Relaxed structures from a DFT study of SiMe4 adsorbed on bare TiN(100)

They can include metastable forms and reference structures, such as a clean host or a free molecule. Learned potentials proposed many of the starting structures, and made any amorphous part.

A slab (C4H12N52SiTi52), relaxed in r2SCAN+rVV10 with the first 52 atoms held:
121
Lattice="10.77 0 0 0 10.77 0 0 0 27" pbc="T T F"
N 0 0 5
Ti 2.071 0.414 5
N 4.142 0.828 5
Ti 6.213 1.243 5
N 8.285 1.657 5
Ti 10.356 2.071 5
N 1.657 2.485 5
Ti 3.728 2.9 5
N 5.799 3.314 5
Ti 7.87 3.728 5
N 9.941 4.142 5
Ti 1.243 4.557 5
N 3.314 4.971 5
Ti 5.385 5.385 5
N 7.456 5.799 5
Ti 9.527 6.213 5
N 0.828 6.628 5
Ti 2.9 7.042 5
N 4.971 7.456 5
Ti 7.042 7.87 5
N 9.113 8.285 5
Ti 0.414 8.699 5
N 2.485 9.113 5
Ti 4.557 9.527 5
N 6.628 9.941 5
Ti 8.699 10.356 5
Ti 0 0 7.112
N 2.071 0.414 7.112
Ti 4.142 0.828 7.112
N 6.213 1.243 7.112
Ti 8.285 1.657 7.112
N 10.356 2.071 7.112
Ti 1.657 2.485 7.112
N 3.728 2.9 7.112
Ti 5.799 3.314 7.112
N 7.87 3.728 7.112
Ti 9.941 4.142 7.112
N 1.243 4.557 7.112
Ti 3.314 4.971 7.112
N 5.385 5.385 7.112
Ti 7.456 5.799 7.112
N 9.527 6.213 7.112
Ti 0.828 6.628 7.112
N 2.9 7.042 7.112
Ti 4.971 7.456 7.112
N 7.042 7.87 7.112
Ti 9.113 8.285 7.112
N 0.414 8.699 7.112
Ti 2.485 9.113 7.112
N 4.557 9.527 7.112
Ti 6.628 9.941 7.112
N 8.699 10.356 7.112
N 0 0 9.238
Ti 2.071 0.416 9.22
N 4.142 0.828 9.24
Ti 6.213 1.241 9.22
N 8.284 1.657 9.239
Ti 10.355 2.071 9.221
N 1.657 2.486 9.239
Ti 3.727 2.907 9.225
N 5.798 3.314 9.239
Ti 7.869 3.728 9.22
N 9.942 4.143 9.239
Ti 1.248 4.558 9.225
N 3.313 4.972 9.238
Ti 5.378 5.389 9.233
N 7.455 5.799 9.239
Ti 9.527 6.213 9.219
N 0.83 6.628 9.239
Ti 2.906 7.037 9.233
N 4.97 7.455 9.239
Ti 7.036 7.869 9.226
N 9.112 8.284 9.239
Ti 0.415 8.699 9.219
N 2.486 9.112 9.239
Ti 4.557 9.52 9.224
N 6.627 9.941 9.239
Ti 8.699 10.355 9.221
Ti -0.001 -0.001 11.229
Ti 4.142 0.827 11.229
Ti 8.286 1.657 11.23
Ti 1.655 2.483 11.229
Ti 5.803 3.311 11.227
Ti 9.942 4.142 11.229
Ti 7.461 5.795 11.227
Ti 0.824 6.63 11.228
Ti 9.113 8.284 11.229
Ti 2.482 9.116 11.228
Ti 6.628 9.945 11.229
Ti 3.31 4.97 11.251
Ti 4.971 7.46 11.251
N 2.07 0.414 11.383
N 6.214 1.242 11.383
N 10.355 2.07 11.383
N 3.729 2.893 11.375
N 7.871 3.727 11.385
N 1.237 4.555 11.377
N 5.39 5.381 11.382
N 9.527 6.213 11.384
N 2.893 7.046 11.384
N 7.048 7.872 11.376
N 0.413 8.7 11.383
N 4.556 9.532 11.379
N 8.699 10.356 11.383
H 3.779 4.241 13.528
H 5.821 7.263 13.539
H 2.622 5.572 13.842
H 4.167 7.859 13.876
H 6.585 4.539 14.275
C 3.341 4.886 14.302
C 5.069 7.427 14.322
H 2.775 4.219 14.958
H 5.494 8.184 14.987
Si 4.687 5.821 15.218
C 6.232 4.767 15.287
H 6.05 3.815 15.793
H 7.046 5.272 15.813
C 4.086 6.215 16.947
H 3.182 6.829 16.92
H 3.85 5.304 17.503
H 4.841 6.764 17.515

A slab (C4H12N52SiTi52), relaxed in r2SCAN+rVV10 with the first 52 atoms held:
121
Lattice="10.77 0 0 0 10.77 0 0 0 27" pbc="T T F"
N 0 0 5
Ti 2.071 0.414 5
N 4.142 0.828 5
Ti 6.213 1.243 5
N 8.285 1.657 5
Ti 10.356 2.071 5
N 1.657 2.485 5
Ti 3.728 2.9 5
N 5.799 3.314 5
Ti 7.87 3.728 5
N 9.941 4.142 5
Ti 1.243 4.557 5
N 3.314 4.971 5
Ti 5.385 5.385 5
N 7.456 5.799 5
Ti 9.527 6.213 5
N 0.828 6.628 5
Ti 2.9 7.042 5
N 4.971 7.456 5
Ti 7.042 7.87 5
N 9.113 8.285 5
Ti 0.414 8.699 5
N 2.485 9.113 5
Ti 4.557 9.527 5
N 6.628 9.941 5
Ti 8.699 10.356 5
Ti 0 0 7.112
N 2.071 0.414 7.112
Ti 4.142 0.828 7.112
N 6.213 1.243 7.112
Ti 8.285 1.657 7.112
N 10.356 2.071 7.112
Ti 1.657 2.485 7.112
N 3.728 2.9 7.112
Ti 5.799 3.314 7.112
N 7.87 3.728 7.112
Ti 9.941 4.142 7.112
N 1.243 4.557 7.112
Ti 3.314 4.971 7.112
N 5.385 5.385 7.112
Ti 7.456 5.799 7.112
N 9.527 6.213 7.112
Ti 0.828 6.628 7.112
N 2.9 7.042 7.112
Ti 4.971 7.456 7.112
N 7.042 7.87 7.112
Ti 9.113 8.285 7.112
N 0.414 8.699 7.112
Ti 2.485 9.113 7.112
N 4.557 9.527 7.112
Ti 6.628 9.941 7.112
N 8.699 10.356 7.112
N 0 -0.001 9.239
Ti 2.065 0.413 9.226
N 4.141 0.828 9.239
Ti 6.214 1.243 9.219
N 8.285 1.656 9.239
Ti 10.357 2.064 9.225
N 1.657 2.485 9.239
Ti 3.728 2.9 9.221
N 5.799 3.314 9.238
Ti 7.87 3.73 9.22
N 9.941 4.143 9.24
Ti 1.243 4.555 9.22
N 3.313 4.971 9.238
Ti 5.385 5.385 9.221
N 7.457 5.8 9.239
Ti 9.526 6.221 9.224
N 0.828 6.629 9.239
Ti 2.898 7.041 9.219
N 4.972 7.457 9.239
Ti 7.048 7.872 9.226
N 9.113 8.285 9.239
Ti 0.407 8.704 9.233
N 2.484 9.113 9.239
Ti 4.556 9.527 9.218
N 6.629 9.942 9.239
Ti 8.706 10.351 9.233
Ti 4.141 0.829 11.229
Ti 8.28 1.661 11.226
Ti 1.657 2.488 11.229
Ti 5.798 3.314 11.229
Ti 9.941 4.143 11.228
Ti 3.314 4.971 11.229
Ti 7.456 5.797 11.23
Ti 0.832 6.625 11.227
Ti 4.971 7.456 11.229
Ti 2.49 9.11 11.227
Ti 6.622 9.945 11.226
Ti 0.003 0.003 11.252
Ti 9.111 8.281 11.252
N 2.077 0.416 11.377
N 6.212 1.244 11.383
N 10.354 2.078 11.376
N 3.728 2.9 11.383
N 7.869 3.729 11.383
N 1.244 4.556 11.383
N 5.385 5.385 11.383
N 9.529 6.208 11.378
N 2.901 7.041 11.383
N 7.036 7.869 11.376
N 0.42 8.695 11.382
N 4.556 9.528 11.383
N 8.693 10.36 11.38
H 10.071 0.563 13.624
H 8.341 8.72 13.63
H 9.873 7.796 13.72
H 0.749 10.283 13.713
C 10.765 0.049 14.301
C 9.087 8.284 14.308
H 0.517 0.825 14.866
H 8.577 7.503 14.876
Si 9.82 9.625 15.393
H 7.758 0.22 15.539
H 1.027 8.319 16.13
C 8.44 10.54 16.265
C 0.219 8.856 16.634
H 8.828 0.574 16.896
H 7.854 9.873 16.9
H 10.471 8.143 17.281
H 0.675 9.614 17.275

A slab (C4H12N52SiTi52), relaxed in r2SCAN+rVV10 with the first 52 atoms held:
121
Lattice="10.77 0 0 0 10.77 0 0 0 27" pbc="T T F"
N 0 0 5
Ti 2.071 0.414 5
N 4.142 0.828 5
Ti 6.213 1.243 5
N 8.285 1.657 5
Ti 10.356 2.071 5
N 1.657 2.485 5
Ti 3.728 2.9 5
N 5.799 3.314 5
Ti 7.87 3.728 5
N 9.941 4.142 5
Ti 1.243 4.557 5
N 3.314 4.971 5
Ti 5.385 5.385 5
N 7.456 5.799 5
Ti 9.527 6.213 5
N 0.828 6.628 5
Ti 2.9 7.042 5
N 4.971 7.456 5
Ti 7.042 7.87 5
N 9.113 8.285 5
Ti 0.414 8.699 5
N 2.485 9.113 5
Ti 4.557 9.527 5
N 6.628 9.941 5
Ti 8.699 10.356 5
Ti 0 0 7.112
N 2.071 0.414 7.112
Ti 4.142 0.828 7.112
N 6.213 1.243 7.112
Ti 8.285 1.657 7.112
N 10.356 2.071 7.112
Ti 1.657 2.485 7.112
N 3.728 2.9 7.112
Ti 5.799 3.314 7.112
N 7.87 3.728 7.112
Ti 9.941 4.142 7.112
N 1.243 4.557 7.112
Ti 3.314 4.971 7.112
N 5.385 5.385 7.112
Ti 7.456 5.799 7.112
N 9.527 6.213 7.112
Ti 0.828 6.628 7.112
N 2.9 7.042 7.112
Ti 4.971 7.456 7.112
N 7.042 7.87 7.112
Ti 9.113 8.285 7.112
N 0.414 8.699 7.112
Ti 2.485 9.113 7.112
N 4.557 9.527 7.112
Ti 6.628 9.941 7.112
N 8.699 10.356 7.112
N -0.001 -0.001 9.239
Ti 2.073 0.414 9.22
N 4.143 0.828 9.239
Ti 6.215 1.237 9.226
N 8.285 1.655 9.238
Ti 10.356 2.07 9.22
N 1.657 2.485 9.239
Ti 3.728 2.9 9.221
N 5.8 3.313 9.239
Ti 7.87 3.728 9.218
N 9.941 4.143 9.239
Ti 1.242 4.556 9.221
N 3.314 4.971 9.238
Ti 5.384 5.386 9.219
N 7.456 5.801 9.239
Ti 9.526 6.219 9.225
N 0.828 6.628 9.239
Ti 2.898 7.042 9.22
N 4.972 7.457 9.239
Ti 7.047 7.877 9.233
N 9.112 8.284 9.238
Ti 0.406 8.698 9.225
N 2.485 9.113 9.24
Ti 4.564 9.528 9.224
N 6.628 9.941 9.238
Ti 8.694 10.349 9.233
Ti 0.003 0.004 11.227
Ti 4.139 0.829 11.229
Ti 8.289 1.662 11.226
Ti 1.656 2.486 11.23
Ti 5.799 3.314 11.229
Ti 9.941 4.143 11.229
Ti 3.314 4.97 11.229
Ti 7.454 5.795 11.227
Ti 0.831 6.626 11.229
Ti 4.968 7.453 11.228
Ti 2.487 9.113 11.229
Ti 9.114 8.28 11.251
Ti 6.624 9.941 11.251
N 2.072 0.415 11.383
N 6.212 1.249 11.375
N 10.357 2.072 11.385
N 3.728 2.9 11.383
N 7.87 3.728 11.383
N 1.243 4.556 11.383
N 5.384 5.383 11.383
N 9.529 6.208 11.377
N 2.899 7.041 11.383
N 7.038 7.864 11.384
N 0.421 8.7 11.375
N 4.552 9.526 11.378
N 8.702 10.361 11.382
H 6.834 0.019 13.531
H 9.827 8.77 13.526
H 8.514 7.587 13.824
H 6.212 9.139 13.849
C 9.189 8.31 14.293
C 6.646 10.034 14.307
H 9.529 0.782 14.355
H 9.865 7.747 14.941
H 5.883 10.464 14.961
Si 8.233 9.63 15.226
C 9.283 0.404 15.354
H 10.224 0.212 15.875
H 8.764 1.204 15.889
H 7.19 8.079 16.861
C 7.803 8.981 16.928
H 8.701 8.728 17.496
H 7.241 9.719 17.505

A slab (C4H12N52SiTi52), relaxed in r2SCAN+rVV10 with the first 52 atoms held:
121
Lattice="10.77 0 0 0 10.77 0 0 0 27" pbc="T T F"
N 0 0 5
Ti 2.071 0.414 5
N 4.142 0.828 5
Ti 6.213 1.243 5
N 8.285 1.657 5
Ti 10.356 2.071 5
N 1.657 2.485 5
Ti 3.728 2.9 5
N 5.799 3.314 5
Ti 7.87 3.728 5
N 9.941 4.142 5
Ti 1.243 4.557 5
N 3.314 4.971 5
Ti 5.385 5.385 5
N 7.456 5.799 5
Ti 9.527 6.213 5
N 0.828 6.628 5
Ti 2.9 7.042 5
N 4.971 7.456 5
Ti 7.042 7.87 5
N 9.113 8.285 5
Ti 0.414 8.699 5
N 2.485 9.113 5
Ti 4.557 9.527 5
N 6.628 9.941 5
Ti 8.699 10.356 5
Ti 0 0 7.112
N 2.071 0.414 7.112
Ti 4.142 0.828 7.112
N 6.213 1.243 7.112
Ti 8.285 1.657 7.112
N 10.356 2.071 7.112
Ti 1.657 2.485 7.112
N 3.728 2.9 7.112
Ti 5.799 3.314 7.112
N 7.87 3.728 7.112
Ti 9.941 4.142 7.112
N 1.243 4.557 7.112
Ti 3.314 4.971 7.112
N 5.385 5.385 7.112
Ti 7.456 5.799 7.112
N 9.527 6.213 7.112
Ti 0.828 6.628 7.112
N 2.9 7.042 7.112
Ti 4.971 7.456 7.112
N 7.042 7.87 7.112
Ti 9.113 8.285 7.112
N 0.414 8.699 7.112
Ti 2.485 9.113 7.112
N 4.557 9.527 7.112
Ti 6.628 9.941 7.112
N 8.699 10.356 7.112
N 0 0 9.239
Ti 2.066 0.414 9.225
N 4.141 0.829 9.239
Ti 6.215 1.243 9.22
N 8.286 1.657 9.24
Ti 10.357 2.068 9.226
N 1.656 2.486 9.241
Ti 3.727 2.9 9.222
N 5.799 3.314 9.239
Ti 7.871 3.728 9.222
N 9.942 4.142 9.241
Ti 1.242 4.559 9.225
N 3.313 4.97 9.24
Ti 5.384 5.385 9.22
N 7.457 5.799 9.239
Ti 9.532 6.214 9.225
N 0.828 6.628 9.239
Ti 2.895 7.04 9.226
N 4.97 7.456 9.239
Ti 7.042 7.87 9.219
N 9.113 8.285 9.235
Ti 0.414 8.699 9.223
N 2.486 9.113 9.235
Ti 4.557 9.527 9.219
N 6.629 9.942 9.239
Ti 8.704 10.358 9.226
Ti 4.144 0.829 11.229
Ti 8.285 1.657 11.231
Ti 1.656 2.486 11.232
Ti 5.799 3.314 11.23
Ti 9.942 4.142 11.232
Ti 3.313 4.97 11.231
Ti 7.455 5.798 11.23
Ti 0.827 6.631 11.246
Ti 4.973 7.456 11.229
Ti 9.108 8.283 11.221
Ti 2.49 9.114 11.221
Ti 6.626 9.941 11.229
Ti 0.001 10.767 11.247
N 2.076 0.414 11.382
N 6.213 1.243 11.384
N 10.355 2.073 11.385
N 3.729 2.9 11.384
N 7.87 3.728 11.384
N 1.243 4.555 11.385
N 5.385 5.385 11.384
N 9.523 6.214 11.382
N 2.903 7.044 11.381
N 7.04 7.87 11.383
N 0.414 8.699 11.358
N 4.558 9.528 11.383
N 8.695 10.354 11.382
H 10.624 6.954 13.729
H 1.611 7.292 13.71
H 9.987 10.106 13.72
H 0.968 10.475 13.702
C 0.11 10.241 14.343
C 0.729 7.179 14.352
H 10.703 0.342 14.981
H 0.903 6.311 14.995
Si 0.445 8.718 15.391
H 2.847 9.206 15.773
H 8.835 8.238 15.905
C 1.98 9.032 16.416
C 9.735 8.422 16.498
H 9.887 7.555 17.144
H 2.212 8.181 17.06
H 9.537 9.284 17.139
H 1.861 9.91 17.055

A slab (C4H12N52SiTi52), relaxed in rev-vdW-DF2 with the first 52 atoms held:
121
Lattice="10.7851 0 0 0 10.7851 0 0 0 27.0378" pbc="T T F"
N 0 0 5.007
Ti 2.074 0.415 5.007
N 4.148 0.829 5.007
Ti 6.222 1.245 5.007
N 8.297 1.659 5.007
Ti 10.37 2.074 5.007
N 1.659 2.489 5.007
Ti 3.733 2.904 5.007
N 5.807 3.319 5.007
Ti 7.881 3.733 5.007
N 9.955 4.148 5.007
Ti 1.245 4.563 5.007
N 3.319 4.978 5.007
Ti 5.393 5.393 5.007
N 7.466 5.807 5.007
Ti 9.54 6.222 5.007
N 0.829 6.637 5.007
Ti 2.904 7.052 5.007
N 4.978 7.466 5.007
Ti 7.052 7.881 5.007
N 9.126 8.297 5.007
Ti 0.415 8.711 5.007
N 2.489 9.126 5.007
Ti 4.563 9.54 5.007
N 6.637 9.955 5.007
Ti 8.711 10.37 5.007
Ti 0 0 7.122
N 2.074 0.415 7.122
Ti 4.148 0.829 7.122
N 6.222 1.245 7.122
Ti 8.297 1.659 7.122
N 10.37 2.074 7.122
Ti 1.659 2.489 7.122
N 3.733 2.904 7.122
Ti 5.807 3.319 7.122
N 7.881 3.733 7.122
Ti 9.955 4.148 7.122
N 1.245 4.563 7.122
Ti 3.319 4.978 7.122
N 5.393 5.393 7.122
Ti 7.466 5.807 7.122
N 9.54 6.222 7.122
Ti 0.829 6.637 7.122
N 2.904 7.052 7.122
Ti 4.978 7.466 7.122
N 7.052 7.881 7.122
Ti 9.126 8.297 7.122
N 0.415 8.711 7.122
Ti 2.489 9.126 7.122
N 4.563 9.54 7.122
Ti 6.637 9.955 7.122
N 8.711 10.37 7.122
Ti 2.074 0.416 9.229
Ti 6.222 1.243 9.229
Ti 10.37 2.074 9.23
Ti 3.733 2.91 9.233
Ti 7.881 3.733 9.229
Ti 1.249 4.564 9.234
Ti 5.387 5.397 9.241
Ti 9.541 6.222 9.228
Ti 2.91 7.048 9.241
Ti 7.047 7.88 9.234
Ti 0.416 8.711 9.229
Ti 4.564 9.534 9.233
Ti 8.711 10.37 9.23
N 0 0 9.252
N 4.148 0.829 9.254
N 8.296 1.659 9.252
N 1.659 2.489 9.252
N 5.807 3.319 9.252
N 9.956 4.149 9.253
N 3.319 4.978 9.251
N 7.465 5.807 9.252
N 0.831 6.637 9.252
N 4.978 7.466 9.251
N 9.125 8.296 9.253
N 2.489 9.125 9.252
N 6.637 9.955 9.252
Ti -0.001 -0.001 11.244
Ti 4.148 0.829 11.244
Ti 8.297 1.659 11.244
Ti 1.659 2.487 11.244
Ti 5.811 3.315 11.242
Ti 9.956 4.148 11.244
Ti 7.471 5.804 11.242
Ti 0.825 6.639 11.242
Ti 9.126 8.296 11.244
Ti 2.486 9.128 11.242
Ti 6.638 9.957 11.244
Ti 3.317 4.974 11.261
Ti 4.98 7.469 11.261
N 2.073 0.415 11.397
N 6.223 1.244 11.397
N 10.37 2.074 11.397
N 3.734 2.899 11.392
N 7.883 3.732 11.398
N 1.24 4.562 11.392
N 5.398 5.389 11.396
N 9.541 6.222 11.398
N 2.899 7.054 11.397
N 7.057 7.883 11.392
N 0.414 8.712 11.398
N 4.562 9.545 11.393
N 8.711 10.37 11.397
H 4.06 4.427 13.758
H 2.563 5.428 13.76
H 5.769 6.99 13.759
H 4.27 7.988 13.762
C 3.318 4.936 14.399
C 5.014 7.479 14.4
H 2.796 4.154 14.972
H 5.536 8.26 14.974
Si 4.17 6.204 15.5
H 6.212 4.841 15.94
H 2.13 7.565 15.958
C 5.458 5.344 16.565
C 2.887 7.059 16.577
H 5 4.581 17.213
H 5.986 6.06 17.214
H 2.363 6.34 17.225
H 3.349 7.818 17.226

A slab (C4H12N52SiTi52), relaxed in vdW-DF2 with the first 52 atoms held:
121
Lattice="11.0371 0 0 0 11.0371 0 0 0 27.6696" pbc="T T F"
N 0 0 5.124
Ti 2.122 0.424 5.124
N 4.245 0.849 5.124
Ti 6.367 1.274 5.124
N 8.491 1.698 5.124
Ti 10.613 2.122 5.124
N 1.698 2.547 5.124
Ti 3.821 2.972 5.124
N 5.943 3.396 5.124
Ti 8.065 3.821 5.124
N 10.188 4.245 5.124
Ti 1.274 4.67 5.124
N 3.396 5.094 5.124
Ti 5.519 5.519 5.124
N 7.641 5.943 5.124
Ti 9.763 6.367 5.124
N 0.849 6.792 5.124
Ti 2.972 7.217 5.124
N 5.094 7.641 5.124
Ti 7.217 8.065 5.124
N 9.339 8.491 5.124
Ti 0.424 8.915 5.124
N 2.547 9.339 5.124
Ti 4.67 9.763 5.124
N 6.792 10.188 5.124
Ti 8.915 10.613 5.124
Ti 0 0 7.288
N 2.122 0.424 7.288
Ti 4.245 0.849 7.288
N 6.367 1.274 7.288
Ti 8.491 1.698 7.288
N 10.613 2.122 7.288
Ti 1.698 2.547 7.288
N 3.821 2.972 7.288
Ti 5.943 3.396 7.288
N 8.065 3.821 7.288
Ti 10.188 4.245 7.288
N 1.274 4.67 7.288
Ti 3.396 5.094 7.288
N 5.519 5.519 7.288
Ti 7.641 5.943 7.288
N 9.763 6.367 7.288
Ti 0.849 6.792 7.288
N 2.972 7.217 7.288
Ti 5.094 7.641 7.288
N 7.217 8.065 7.288
Ti 9.339 8.491 7.288
N 0.424 8.915 7.288
Ti 2.547 9.339 7.288
N 4.67 9.763 7.288
Ti 6.792 10.188 7.288
N 8.915 10.613 7.288
Ti 2.123 0.425 9.448
Ti 6.367 1.272 9.448
Ti 10.612 2.122 9.449
Ti 8.065 3.82 9.448
Ti 9.764 6.367 9.447
Ti 0.425 8.915 9.448
Ti 8.915 10.612 9.449
N 0 0 9.48
N 4.245 0.849 9.482
N 8.49 1.698 9.48
N 1.698 2.547 9.479
Ti 3.82 2.975 9.452
N 5.943 3.396 9.479
N 10.188 4.245 9.481
Ti 1.276 4.67 9.451
N 3.396 5.094 9.474
Ti 5.514 5.521 9.457
N 7.641 5.942 9.479
N 0.849 6.792 9.48
Ti 2.975 7.214 9.456
N 5.094 7.641 9.475
Ti 7.213 8.065 9.453
N 9.339 8.49 9.481
N 2.547 9.338 9.481
Ti 4.67 9.759 9.451
N 6.792 10.188 9.48
Ti 4.245 0.848 11.516
Ti 8.491 1.698 11.516
Ti 1.697 2.544 11.514
Ti 5.946 3.393 11.513
Ti 10.189 4.245 11.517
Ti 3.392 5.093 11.519
Ti 7.645 5.94 11.513
Ti 0.846 6.793 11.515
Ti 5.094 7.644 11.52
Ti 9.338 8.49 11.516
Ti 2.545 9.34 11.516
Ti 6.792 10.191 11.515
Ti -0.001 11.036 11.516
N 3.821 2.968 11.649
N 1.271 4.668 11.649
N 7.219 8.066 11.65
N 2.122 0.424 11.653
N 6.368 1.273 11.653
N 10.612 2.122 11.653
N 8.066 3.82 11.655
N 5.521 5.516 11.652
N 9.763 6.367 11.654
N 2.969 7.217 11.655
N 0.423 8.915 11.653
N 4.669 9.765 11.651
N 8.915 10.613 11.653
H 3.78 4.543 14.048
H 5.7 7.347 14.062
H 6.694 4.607 14.84
H 2.568 5.623 14.773
H 4.263 8.092 14.797
C 3.416 4.968 14.992
C 5.178 7.531 15.009
H 3.042 4.126 15.583
H 5.833 8.173 15.606
C 6.376 4.813 15.868
Si 4.814 5.887 15.89
H 6.208 3.85 16.36
H 7.21 5.304 16.378
C 4.282 6.238 17.674
H 3.377 6.852 17.704
H 4.07 5.311 18.214
H 5.062 6.772 18.224
